Relaxed surfaces of Ti3N3Zr (R3m)

Miller indices refer to the conventional cell with roughly a = 3.0 Å, c = 29.0 Å. A slab's termination, or an adsorbate's site, needn't be the most stable one. Unless it was free, the lattice is the bulk crystal's, which may come from another functional.

A (01-18) slab (30 N, 30 Ti and 10 Zr atoms), relaxed in r2SCAN with the first 14 atoms held:
70
Lattice="3.0685 0 0 0 24.3724 0 0 0 23.8268" pbc="T T F"
Ti 0 8.994 11.824
N 1.534 10.519 11.825
Ti 0 21.18 11.824
N 1.534 22.705 11.825
Ti 0 3.034 11.919
Ti 0 6.103 11.935
N 1.534 7.522 11.861
Zr 0 12.182 11.925
Ti 0 15.22 11.919
Ti 0 18.289 11.935
N 1.534 19.709 11.861
Zr 0 24.368 11.925
N 1.534 1.628 12.003
N 1.534 13.814 12.003
N 1.534 1.382 7.458
N 1.534 4.711 7.504
N 1.534 10.571 7.528
N 1.534 13.568 7.458
N 1.534 16.898 7.504
N 1.534 22.758 7.528
Zr 0 3.067 7.589
Zr 0 15.253 7.589
Ti 0 9.215 7.727
Ti 0 12.081 7.68
Ti 0 21.401 7.727
Ti 0 24.267 7.68
Ti 0 6.041 7.778
Ti 0 18.227 7.778
Ti 1.534 4.597 9.717
Ti 1.534 10.519 9.71
N 0 12.074 9.658
Ti 1.534 16.783 9.717
Ti 1.534 22.705 9.71
N 0 24.26 9.658
Zr 1.534 1.564 9.76
N 0 3.176 9.789
Ti 1.534 7.646 9.781
N 0 9.065 9.755
Zr 1.534 13.75 9.76
N 0 15.362 9.789
Ti 1.534 19.832 9.781
N 0 21.251 9.755
Ti 1.534 4.553 13.996
N 0 6.013 13.985
Ti 1.534 7.464 13.967
Ti 1.534 16.739 13.996
N 0 18.2 13.985
Ti 1.534 19.65 13.967
N 0 0.056 14.131
Ti 1.534 1.442 14.085
N 0 8.953 14.06
Zr 1.534 10.62 14.096
N 0 12.242 14.131
Ti 1.534 13.629 14.085
N 0 21.139 14.06
Zr 1.534 22.806 14.096
Ti 0 3.141 15.956
Ti 0 5.953 15.979
Ti 0 15.327 15.956
Ti 0 18.139 15.979
N 1.534 4.472 16.153
N 1.534 7.4 16.229
Zr 0 9.005 16.227
Ti 0 12.031 16.176
N 1.534 16.658 16.153
N 1.534 19.586 16.229
Zr 0 21.191 16.227
Ti 0 24.217 16.176
N 1.534 10.66 16.429
N 1.534 22.846 16.429

A (01-15) slab (30 N, 30 Ti and 10 Zr atoms), relaxed in r2SCAN with the first 24 atoms held:
70
Lattice="3.0685 0 0 0 21.7166 0 0 0 26.5362" pbc="T T F"
N 1.534 2.155 11.402
N 0 13.014 11.402
Ti 0 0.779 11.757
Ti 1.534 11.638 11.757
Ti 1.534 8.627 12.353
Ti 0 19.485 12.353
N 0 7.266 12.715
N 1.534 18.124 12.715
Zr 1.534 5.651 12.963
Zr 0 16.509 12.963
N 0 4.001 13.197
N 1.534 14.859 13.197
Ti 1.534 2.506 13.499
Ti 0 13.364 13.499
N 0 1.072 13.828
N 1.534 11.93 13.828
Ti 0 10.554 14.184
Ti 1.534 21.412 14.184
Ti 0 7.543 14.779
Ti 1.534 18.401 14.779
N 1.534 6.182 15.141
N 0 17.04 15.141
Zr 0 4.567 15.39
Zr 1.534 15.425 15.39
N 0 9.347 7.714
Ti 1.534 10.694 7.743
N 1.534 20.206 7.714
Ti 0 21.552 7.743
Zr 1.534 7.769 8.116
Zr 0 18.627 8.116
N 0 6.125 8.309
N 1.534 16.984 8.309
Ti 1.534 4.747 8.83
Ti 0 15.606 8.83
N 0 3.262 8.985
N 1.534 14.12 8.985
Ti 1.534 1.95 9.324
Ti 0 12.808 9.324
Ti 0 9.714 9.886
Ti 1.534 20.572 9.886
N 1.534 8.339 10.245
N 0 19.197 10.245
Zr 0 6.759 10.543
Zr 1.534 17.617 10.543
N 1.534 5.094 10.77
N 0 15.952 10.77
Ti 0 3.564 11.135
Ti 1.534 14.423 11.135
N 1.534 2.916 15.687
N 0 13.774 15.687
Ti 0 1.435 15.884
Ti 1.534 12.294 15.884
N 1.534 0.028 16.189
N 0 10.886 16.189
Ti 1.534 9.457 16.463
Ti 0 20.315 16.463
Ti 1.534 6.289 17.253
Ti 0 17.147 17.253
N 0 4.97 17.658
N 1.534 15.828 17.658
Zr 1.534 3.344 17.802
Zr 0 14.202 17.802
Ti 1.534 0.352 18.149
N 0 1.802 18.127
Ti 0 11.211 18.149
N 1.534 12.66 18.127
Ti 0 8.477 18.594
N 1.534 9.807 18.59
Ti 1.534 19.335 18.594
N 0 20.665 18.59

A (0 1 -1 11) slab (36 N, 36 Ti and 12 Zr atoms), relaxed in r2SCAN with the first 32 atoms held:
84
Lattice="3.0685 0 0 0 27.8013 0 0 0 25.8782" pbc="T T F"
Ti 1.534 1.813 10.797
Ti 0 15.713 10.797
Ti 1.534 4.842 11.291
Ti 0 18.743 11.291
N 0 6.256 11.438
N 1.534 20.157 11.438
Ti 1.534 7.715 11.63
Ti 0 21.616 11.63
N 0 9.222 11.869
N 1.534 23.122 11.869
Zr 1.534 10.849 12.226
Zr 0 24.749 12.226
N 0 12.449 12.557
N 1.534 26.35 12.557
Ti 1.534 13.851 12.692
Ti 0 27.751 12.692
Ti 0 2.979 13.186
Ti 1.534 16.88 13.186
N 1.534 4.393 13.333
N 0 18.294 13.333
Ti 0 5.852 13.525
Ti 1.534 19.753 13.525
N 1.534 7.359 13.764
N 0 21.259 13.764
Zr 0 8.986 14.121
Zr 1.534 22.887 14.121
N 1.534 10.586 14.452
N 0 24.487 14.452
Ti 0 11.988 14.588
Ti 1.534 25.889 14.588
Ti 1.534 1.117 15.081
Ti 0 15.017 15.081
Ti 1.534 8.642 7.593
N 0 9.985 7.647
Ti 0 22.543 7.593
N 1.534 23.886 7.647
Ti 1.534 11.433 8.037
N 0 12.924 8.046
Ti 0 25.333 8.037
N 1.534 26.825 8.046
Zr 0 0.663 8.439
Zr 1.534 14.564 8.439
N 1.534 2.284 8.623
N 0 16.185 8.623
Ti 0 3.552 9.097
Ti 1.534 17.453 9.097
Ti 0 6.623 9.44
Ti 1.534 20.524 9.44
N 1.534 8.04 9.534
N 0 21.941 9.534
Ti 0 9.516 9.779
Ti 1.534 23.416 9.779
N 1.534 11.079 9.973
N 0 24.98 9.973
Zr 0 12.726 10.347
Zr 1.534 26.626 10.347
N 0 0.408 10.618
N 1.534 14.309 10.618
N 0 2.564 15.208
N 1.534 16.465 15.208
Ti 1.534 4.005 15.396
Ti 0 17.905 15.396
N 0 5.484 15.722
N 1.534 19.384 15.722
Zr 1.534 7.156 16.023
Zr 0 21.056 16.023
N 0 8.794 16.401
N 1.534 22.695 16.401
Ti 1.534 10.186 16.451
Ti 0 24.086 16.451
Ti 1.534 13.326 16.765
Ti 0 27.227 16.765
N 1.534 0.702 17.178
Ti 0 2.196 17.19
N 0 14.603 17.178
Ti 1.534 16.096 17.19
N 1.534 3.587 17.635
N 0 17.488 17.635
Zr 0 5.156 17.847
Zr 1.534 19.057 17.847
N 1.534 6.733 18.316
Ti 0 8.1 18.336
N 0 20.634 18.316
Ti 1.534 22.001 18.336
